Relaxed surfaces of CsRbBa2Hf2Ta2O12 (P-4m2)

Miller indices refer to the conventional cell with roughly a = 5.8 Å, c = 8.3 Å. A slab's termination, or an adsorbate's site, needn't be the most stable one. Unless it was free, the lattice is the bulk crystal's, which may come from another functional.

A (110) slab (6 Ba, 3 Cs, 6 Hf, 36 O, 3 Rb and 6 Ta atoms), relaxed in r2SCAN with the first 20 atoms held:
60
Lattice="8.2512 0 0 0 8.2663 0 0 0 26.757" pbc="T T F"
O 6.188 0.087 12.327
Ta 6.188 2.042 12.327
Hf 2.063 2.054 12.327
O 4.177 2.169 12.316
O 8.2 2.169 12.339
O 2.063 4.148 12.327
O 6.188 4.118 12.327
O 0.051 6.098 12.339
O 4.074 6.098 12.316
Ta 2.063 6.224 12.327
Hf 6.188 6.212 12.327
O 2.063 8.18 12.327
O 6.2 2.169 14.339
O 2.051 6.098 14.339
Rb 0 0 14.39
Cs 4.126 0 14.39
O 2.051 2.169 14.441
Ba 0 4.133 14.39
Ba 4.126 4.133 14.39
O 6.2 6.098 14.441
O 2.087 0.097 8.032
O 6.165 8.17 8.032
O 0.081 2.133 8.08
O 4.066 2.12 8.083
O 2.074 4.091 8.123
O 6.177 4.175 8.123
O 4.185 6.147 8.083
O 8.17 6.133 8.08
Hf 6.177 2.073 8.239
Hf 2.074 6.194 8.239
Ta 2.073 2.044 8.277
Ta 6.178 6.222 8.277
O 2.089 2.134 10.137
O 6.162 6.133 10.137
Cs 0 0 10.215
Rb 4.126 0 10.228
O 6.17 2.164 10.183
Ba 0 4.133 10.207
Ba 4.126 4.133 10.222
O 2.081 6.102 10.183
O 2.056 4.111 16.403
O 6.195 4.156 16.403
O 0.049 2.168 16.48
O 4.071 2.171 16.487
O 4.181 6.096 16.487
O 8.203 6.098 16.48
O 2.042 0.079 16.572
Ta 2.054 2.044 16.579
Hf 6.193 2.035 16.607
Hf 2.058 6.231 16.607
Ta 6.197 6.222 16.579
O 6.209 8.187 16.572
Ba 0 4.133 18.441
Ba 4.126 4.133 18.446
O 2.066 2.273 18.451
O 6.177 2.285 18.538
O 2.074 5.982 18.538
O 6.185 5.993 18.451
Rb 4.126 0 18.72
Cs 0 0 19.022

A (001) slab (8 Ba, 4 Cs, 8 Hf, 48 O, 4 Rb and 8 Ta atoms), relaxed in r2SCAN:
80
Lattice="8.2512 0 0 0 8.2512 0 0 0 32.9126" pbc="T T F"
Cs 0 0 7.752
Rb 4.126 0 8.054
O 6.15 1.966 8.201
O 2.101 6.285 8.201
Ta 6.185 2.116 9.982
Ta 2.066 6.135 9.982
O 2.065 0.018 10.166
O 4.145 2.036 10.237
O 8.221 2.038 10.216
O 0.031 6.213 10.216
O 4.107 6.215 10.237
O 6.186 8.233 10.166
O 6.186 4.085 10.271
O 2.065 4.166 10.271
Hf 2.059 2.082 10.377
Hf 6.193 6.169 10.377
Ba 0 0 12.224
Ba 4.126 0 12.24
Ba 4.126 4.126 12.248
O 6.189 2.03 12.286
O 2.054 2.061 12.298
Ba 0 4.126 12.256
O 2.063 6.221 12.286
O 6.198 6.19 12.298
O 2.051 4.067 14.249
O 6.2 4.185 14.249
O 2.075 0.069 14.264
O 0.063 2.077 14.258
O 4.06 2.054 14.255
Hf 6.188 2.057 14.288
Hf 2.063 6.194 14.288
O 4.191 6.197 14.255
O 8.188 6.174 14.258
O 6.177 8.182 14.264
Ta 2.061 2.063 14.478
Ta 6.19 6.188 14.478
O 2.061 2.069 16.373
O 6.19 6.182 16.373
Cs 0 0 16.458
Rb 4.126 0 16.457
O 6.186 2.057 16.54
Rb 0 4.126 16.455
Cs 4.126 4.126 16.454
O 2.065 6.194 16.54
Ta 6.187 2.063 18.434
Ta 2.064 6.189 18.434
Hf 2.062 2.068 18.625
O 6.2 4.057 18.648
O 2.051 4.195 18.648
Hf 6.189 6.183 18.625
O 6.177 0.059 18.663
O 4.188 2.048 18.654
O 8.186 2.072 18.657
O 0.066 6.18 18.657
O 4.063 6.203 18.654
O 2.074 8.192 18.663
O 2.063 2.095 20.626
O 6.179 2.065 20.614
O 2.072 6.186 20.614
O 6.188 6.156 20.626
Ba 0 0 20.665
Ba 4.126 0 20.657
Ba 0 4.126 20.672
Ba 4.126 4.126 20.688
Hf 6.184 2.043 22.536
Hf 2.067 6.208 22.536
O 2.061 0.041 22.642
O 6.19 8.21 22.642
O 0.019 2.09 22.676
O 4.095 2.087 22.697
O 2.061 4.144 22.747
O 6.19 4.107 22.747
O 4.156 6.164 22.697
O 8.232 6.161 22.676
Ta 2.06 2.009 22.931
Ta 6.191 6.242 22.931
O 2.024 2.159 24.712
O 6.227 6.092 24.712
Rb 0 4.126 24.859
Cs 4.126 4.126 25.161

A (100) slab (4 Ba, 2 Cs, 4 Hf, 24 O, 2 Rb and 4 Ta atoms), relaxed in r2SCAN with the first 16 atoms held:
40
Lattice="5.8344 0 0 0 8.2663 0 0 0 28.1216" pbc="T T F"
Cs 0 0 12.594
Hf 2.917 2.054 12.594
Ba 0 4.133 12.594
O 2.917 4.148 12.594
Ta 2.917 6.224 12.594
O 2.917 8.18 12.594
O 1.503 6.098 14.024
O 4.331 6.098 14.024
O 1.43 2.169 14.097
O 4.404 2.169 14.097
Rb 2.917 0 15.511
O 0 0.087 15.511
Ta 0 2.042 15.511
O 0 4.118 15.511
Ba 2.917 4.133 15.511
Hf 0 6.212 15.511
O 1.273 2.256 8.377
O 4.268 6.048 8.453
Rb 2.897 0.064 8.918
Ba 2.902 4.16 9.53
O 5.791 0.096 9.6
Ta 0.168 2.056 9.797
O 5.796 4.104 9.792
Hf 5.595 6.243 9.762
O 4.23 2.159 10.915
O 1.627 6.09 11.074
O 1.397 2.139 11.189
O 4.396 6.094 11.285
O 4.348 2.153 16.807
O 1.53 6.163 16.891
O 1.311 2.184 17.014
O 4.499 6.104 17.171
Hf 3.142 2.007 18.309
O 2.941 4.167 18.273
Ta 2.756 6.232 18.275
Ba 0.01 4.096 18.512
O 2.967 8.183 18.493
O 4.424 2.251 19.684
O 1.72 6 19.759
Cs 5.723 8.133 20.287

A (211) slab (10 Ba, 5 Cs, 10 Hf, 60 O, 5 Rb and 10 Ta atoms), relaxed in r2SCAN with the first 42 atoms held:
100
Lattice="10.1179 0 0 -3.3891 11.1771 0 0 0 30.0132" pbc="T T F"
Hf 10.114 0.002 12.515
Hf -1.678 5.579 12.522
O 5.848 1.841 13.067
Ba 5.059 4.568 13.14
O 4.311 7.309 13.121
O -0.905 7.459 13.115
O -1.682 10.149 13.145
Cs 3.364 10.157 13.14
O 0.947 1.767 13.197
O 0.071 4.526 13.166
Ta 1.668 3.564 13.755
Ta 0.014 9.128 13.77
O 0.726 10.923 14.349
O 3.364 2.543 14.38
Rb 8.436 2.536 14.385
O 2.597 5.237 14.389
O 7.479 5.364 14.397
Ba 6.741 8.124 14.385
O 1.612 8.167 14.358
O 5.961 10.872 14.465
Hf 5.075 1.513 15.01
Hf 3.36 7.114 15.003
Ba 1.695 0.503 15.629
O 0.947 3.243 15.609
O 5.848 3.393 15.603
Cs 0 6.091 15.629
O 5.071 6.084 15.633
O -0.905 8.952 15.555
O 6.824 0.46 15.655
O 4.311 8.878 15.685
Ta 5.033 10.675 16.243
Ta 6.767 5.063 16.258
O 8.365 4.101 16.847
O 7.479 6.857 16.837
O 9.35 1.171 16.877
O 4.115 1.298 16.885
Ba 3.377 4.058 16.873
Rb 1.682 9.647 16.873
O 6.729 9.654 16.868
O 2.597 6.806 16.954
Hf -0.004 3.048 17.491
Hf -1.678 8.624 17.499
O 0.733 1.293 7.893
O -2.126 9.853 8.403
Rb 5.302 10.658 8.632
Ta 1.866 0.328 8.892
O 0.365 10.523 9.141
O 2.883 2.217 9.394
O 7.469 2.471 9.533
Ba 6.87 5.129 9.511
O 6.01 7.664 9.573
Cs 0.05 3.25 9.946
Hf 3.539 3.858 10.233
Hf 1.811 9.892 10.269
O 3.369 8.587 10.416
O 4.162 5.804 10.456
O -1.107 5.947 10.649
Ba -1.781 8.536 10.55
O 1.094 0.254 10.674
O 5.939 0.401 10.712
O 5.196 3.172 10.778
Ta 5.027 7.634 11.122
Ta 6.959 2.07 11.243
O 8.506 1.082 11.833
Rb 1.636 6.575 11.791
O 5.93 9.313 11.819
O 2.585 3.744 11.934
O 7.542 3.811 11.939
O 6.584 6.523 11.914
O 0.731 9.43 11.86
Ba 3.403 1.034 12.003
Ba 5.014 7.598 18.014
O 1.837 2.088 18.084
O 0.921 4.807 18.097
O 5.851 4.898 18.088
O 4.276 10.348 18.126
O -0.066 7.57 18.199
O -0.885 10.483 18.173
Cs 6.843 2.068 18.413
Ta 1.477 6.568 18.779
Ta 3.378 0.97 18.876
O 3.258 5.515 19.25
O 2.466 8.258 19.252
O 7.34 8.364 19.325
O -0.556 2.72 19.382
Ba 0.1 0.055 19.51
O 5.029 0.01 19.575
O 4.207 2.842 19.579
Hf 3.23 9.907 19.737
Hf 4.888 4.762 19.786
Rb 8.434 5.535 19.803
O 2.393 0.94 20.429
Ba 1.551 3.514 20.512
O 0.947 6.156 20.478
O 5.607 6.345 20.683
O 4.708 9.225 20.797
Ta 6.625 8.211 21.108
Cs -0.097 9.136 21.7
O -2.96 9.868 21.672
O 7.844 7.242 22

A (210) slab (8 Ba, 4 Cs, 8 Hf, 48 O, 4 Rb and 8 Ta atoms), relaxed in r2SCAN with the first 36 atoms held:
80
Lattice="8.2663 0 0 0 13.0462 0 0 0 26.7845" pbc="T T F"
Rb 0 1.305 11.446
Ba 4.133 1.305 11.446
Hf 2.054 7.828 11.446
O 4.148 7.828 11.446
Ta 6.224 7.828 11.446
O 8.18 7.828 11.446
O 2.169 3.267 12.046
O 6.098 3.234 12.144
O 6.098 9.732 12.093
O 2.169 9.83 12.126
Cs 0 5.218 12.751
Ba 4.133 5.218 12.751
O 0.087 11.742 12.751
Ta 2.042 11.742 12.751
O 4.118 11.742 12.751
Hf 6.212 11.742 12.751
O 2.169 0.607 13.376
O 6.098 0.705 13.408
O 6.098 7.203 13.358
O 2.169 7.17 13.456
Hf 2.054 2.609 14.056
O 4.148 2.609 14.056
Ta 6.224 2.609 14.056
O 8.18 2.609 14.056
Rb 0 9.132 14.056
Ba 4.133 9.132 14.056
O 6.098 4.514 14.703
O 2.169 4.611 14.735
O 2.169 11.095 14.655
O 6.098 11.062 14.753
Cs 0 0 15.36
Ba 4.133 0 15.36
O 0.087 6.523 15.36
Ta 2.042 6.523 15.36
O 4.118 6.523 15.36
Hf 6.212 6.523 15.36
O 6.023 11.65 7.891
O 2.178 4.77 8.352
O 8.243 0.084 8.735
Rb 0.042 6.61 8.687
O 3.986 0.004 8.868
Ta 6.275 0.032 8.944
Ba 4.038 6.58 8.954
Hf 2.04 0.267 9.083
O 6.091 1.992 9.321
Cs 0.007 10.166 9.425
O 2.301 8.388 9.521
O 2.108 2.058 9.605
O 6.009 8.381 9.614
O 0.018 3.977 10.019
Ta 2.004 4.042 10.008
Ba 4.228 10.29 9.997
O 4.164 3.988 10.129
Hf 6.196 3.832 10.267
O 6.119 5.868 10.673
O 6.154 12.399 10.702
O 2.168 5.824 10.843
O 2.083 12.406 10.827
O 6.107 8.522 15.946
O 6.152 1.967 15.994
O 2.132 1.981 16.117
O 2.137 8.484 16.108
Hf 2.072 10.515 16.539
O 4.091 10.35 16.671
Ba 4.042 4.061 16.839
Ta 6.272 10.291 16.792
O 8.243 10.337 16.768
Rb 0.037 4.13 17.037
O 2.25 5.959 17.184
O 6.13 12.28 17.241
O 5.997 5.927 17.279
O 2.171 12.384 17.486
Hf 6.213 1.04 17.739
Ba 4.227 7.761 17.832
Ta 1.98 1.316 17.877
O 4.279 1.312 17.979
O 0.01 1.306 18.112
Cs 0.001 7.617 18.418
O 6.064 9.573 18.449
O 2.253 2.789 18.859

A (321) slab (14 Ba, 7 Cs, 14 Hf, 84 O, 7 Rb and 14 Ta atoms), relaxed in r2SCAN with the first 58 atoms held:
140
Lattice="11.6796 0 0 -2.8932 15.1712 0 0 0 28.2737" pbc="T T F"
O 8.679 2.168 12.128
O 3 2.291 12.093
O 4.454 9.888 12.143
O 7.349 9.937 12.142
Cs 0 2.244 12.16
Ba 5.84 2.244 12.16
O -1.436 9.84 12.157
O 1.365 9.792 12.159
Hf 2.94 8.433 12.555
Hf 8.761 8.416 12.56
O -1.343 7.051 12.933
O 4.352 6.918 12.995
O 1.457 7.009 12.957
O 7.247 6.961 12.971
O 8.717 14.542 13.025
Rb 0.021 14.605 12.954
Ba 5.861 14.605 12.954
O 3.005 14.696 12.982
Ta 5.862 5.631 13.346
Ta -0.012 5.598 13.356
O 4.393 4.22 13.745
O 7.194 4.172 13.747
O 1.499 4.317 13.73
O 10.284 4.268 13.732
O -0.064 11.72 13.716
Cs 2.936 11.795 13.748
O 5.936 11.843 13.681
Ba 8.776 11.795 13.748
Hf 2.911 2.796 14.148
Hf 8.769 2.813 14.143
O 4.486 1.431 14.521
O 7.286 1.39 14.545
Ba 0.011 8.985 14.542
Rb 5.85 8.985 14.542
O 1.396 1.341 14.559
O 10.181 1.298 14.583
O 2.866 8.922 14.613
O 8.834 9.077 14.57
Ta 0.012 0.011 14.934
Ta 2.924 15.149 14.944
O 5.765 6.1 15.304
O 0.086 6.223 15.269
Ba 2.925 6.176 15.336
Cs 8.765 6.176 15.336
O -1.55 13.723 15.335
O 1.54 13.82 15.32
O 7.329 13.771 15.333
O 4.435 13.869 15.318
Hf 5.847 12.348 15.736
Hf 0.025 12.365 15.731
Rb 0 3.366 16.13
Ba 5.84 3.366 16.13
O -1.457 10.941 16.133
O 4.332 10.892 16.147
O 7.422 10.983 16.109
O 8.696 3.302 16.202
O 2.984 3.457 16.158
O 1.437 10.85 16.171
O 3.969 8.112 7.781
Rb 0.027 0.848 7.952
Ba 5.853 0.913 8.258
O 8.614 0.948 8.269
O 3.114 1.028 8.295
O 1.304 8.309 8.336
Cs 0.011 13.141 8.42
O 1.243 5.629 8.703
Ta 2.706 7.197 8.661
O 4.254 5.603 8.94
O 8.603 13.339 9.024
O 3.116 13.667 8.958
Ba 5.884 13.413 9.05
Rb 2.894 10.589 9.278
O 10.199 3.125 9.504
O 7.277 3.171 9.508
Hf 0.203 4.244 9.591
Hf 5.611 4.352 9.568
O 4.454 2.898 9.844
O 1.595 2.968 9.778
Cs 6.025 7.983 9.889
O -0.189 10.639 9.931
Ba 8.782 10.66 9.878
O 6.004 10.889 9.86
Ta 8.771 1.655 9.969
Ta 2.924 1.426 10.078
O 1.512 0.223 10.49
O 10.108 0.325 10.487
O 7.267 0.472 10.547
O 2.882 7.654 10.545
Ba -0.118 8.033 10.462
O 4.424 0.313 10.612
O 8.91 7.974 10.621
Hf 2.915 13.922 10.904
Hf 8.794 13.967 10.871
Rb 8.76 5.121 11.211
O 1.421 12.577 11.262
O 4.54 12.73 11.341
Ba 2.932 5.012 11.416
O 5.779 4.989 11.436
O 0.076 5.118 11.381
O -1.497 12.547 11.406
O 7.288 12.675 11.441
Ta 0.029 11.246 11.703
Ta 5.842 11.183 11.723
Ta 2.975 9.609 16.637
Ta 8.722 9.55 16.602
Ba 8.753 0.506 16.842
O 5.95 0.752 16.942
O -0.116 0.635 16.98
O 1.428 8.085 16.973
O 4.339 8.065 16.959
O -1.358 8.175 16.97
O 7.27 8.181 16.993
Hf 0.025 6.719 17.173
Hf 5.824 6.786 17.16
Cs 2.925 0.328 17.293
O -0.099 12.702 17.724
O 1.548 5.246 17.786
O 4.349 5.222 17.768
O 7.304 5.343 17.798
Ba 8.861 12.746 17.836
O 5.899 13.164 17.754
Ta 8.76 4.108 17.896
O 10.178 5.357 17.853
Ta 2.924 3.902 17.987
Rb 2.899 12.812 18.168
O 8.951 10.164 18.335
O 2.771 10.041 18.404
Ba 0.038 10.222 18.397
O 7.365 2.818 18.557
O 10.056 2.769 18.57
O 1.529 2.606 18.716
O 4.339 2.597 18.68
Hf 6.094 1.424 18.791
Hf -0.223 1.478 18.757
O 7.336 0.069 19.385
Cs 5.853 10.05 19.474
O 10.367 0.089 19.564
Ta 6.014 13.642 19.629
O 7.44 12.581 20.001
O 4.73 12.681 20.419

A (212) slab (10 Ba, 5 Cs, 10 Hf, 60 O, 5 Rb and 10 Ta atoms), relaxed in r2SCAN with the first 40 atoms held:
100
Lattice="10.1179 0 0 -3.3644 12.6049 0 0 0 28.5311" pbc="T T F"
O 6.028 4.938 12.091
O 4.294 11.268 12.158
Ta 1.721 0.459 12.624
Cs 3.389 3.605 12.611
O 8.436 3.602 12.603
Hf 5.067 6.754 12.604
Ba 6.766 9.908 12.611
O 1.778 9.927 12.657
O 0.792 2.183 13.103
O -0.922 8.503 13.146
O 6.028 2.289 13.173
O 4.294 8.619 13.24
O 3.318 0.886 13.668
Ba 8.448 0.905 13.714
Hf 0.029 4.059 13.721
Rb 1.707 7.207 13.714
O 6.778 7.21 13.722
Ta 3.375 10.353 13.701
O -0.922 5.884 14.215
O -2.572 12.17 14.173
O 2.663 12.142 14.297
O 4.294 5.867 14.364
Hf 5.067 1.352 14.81
Ba 6.766 4.506 14.817
Ta -1.644 7.663 14.83
Cs 0.025 10.809 14.817
O 5.071 10.806 14.809
O 1.778 4.525 14.863
O 7.546 9.386 15.31
O 9.196 3.101 15.352
O 4.294 3.218 15.446
O 2.663 9.493 15.379
Rb 1.707 1.806 15.92
O 6.778 1.809 15.928
Ta 3.375 4.952 15.907
O -0.046 8.089 15.874
Ba 5.084 8.108 15.92
Hf 6.782 11.262 15.927
O 9.196 0.483 16.422
O 7.546 6.768 16.379
O 6.369 7.965 7.949
Cs 2.498 9.227 8.093
O 3.139 1.314 8.174
O 2.326 6.591 8.749
Rb 5.282 5.497 8.823
Ba -1.196 11.773 9.219
O 5.537 10.594 9.367
Ta 6.45 8.876 9.472
Hf 3.343 2.487 9.614
O 2.192 4.102 9.685
O 0.742 10.467 9.918
O 7.723 4.093 10.097
O -1.94 9.187 10.063
O 5.185 2.789 10.31
Ba -0.129 2.869 10.431
Ta 1.886 6.038 10.411
Hf 5.038 12.152 10.636
O 7.62 1.329 10.764
O 5.871 7.731 10.835
O 2.393 1.305 10.887
O 0.747 7.578 10.856
O 0.016 0.005 11.29
O 3.439 6.305 11.379
Rb 5.076 0.033 11.547
Ta 6.751 3.251 11.477
Hf 0.211 9.482 11.52
Ba -1.636 6.333 11.591
O 0.658 4.965 11.725
O -1.012 11.312 11.926
O 2.684 6.68 16.427
O 4.355 0.476 16.492
O 5.129 5.341 16.934
O -1.69 11.769 16.957
Ta 8.589 2.196 17.238
Ba 3.439 11.736 17.242
Hf 1.725 8.586 17.282
O 2.63 4.061 17.437
Cs 0.023 5.453 17.44
O 5.977 10.224 17.485
O 7.566 4.037 17.715
O 1.057 10.546 17.7
Hf 6.69 5.858 17.898
O 0.086 2.511 18.121
O 3.602 8.709 18.072
Ta -0.256 11.971 18.147
Ba 5.243 2.501 18.17
O 7.603 1.339 18.529
O 2.944 1.189 18.774
O 1.056 7.695 18.8
O 5.838 7.279 18.94
Ta 5.305 9.436 19.104
Hf 2.115 3.175 19.175
O 4.256 10.814 19.635
O -0.877 11.255 19.648
Ba 3.065 6.313 19.715
O 3.839 3.804 19.81
O 1.194 4.581 20.03
Cs 9.885 -0.001 20.363
Rb -0.968 8.735 20.421
O 6.565 9.536 20.39
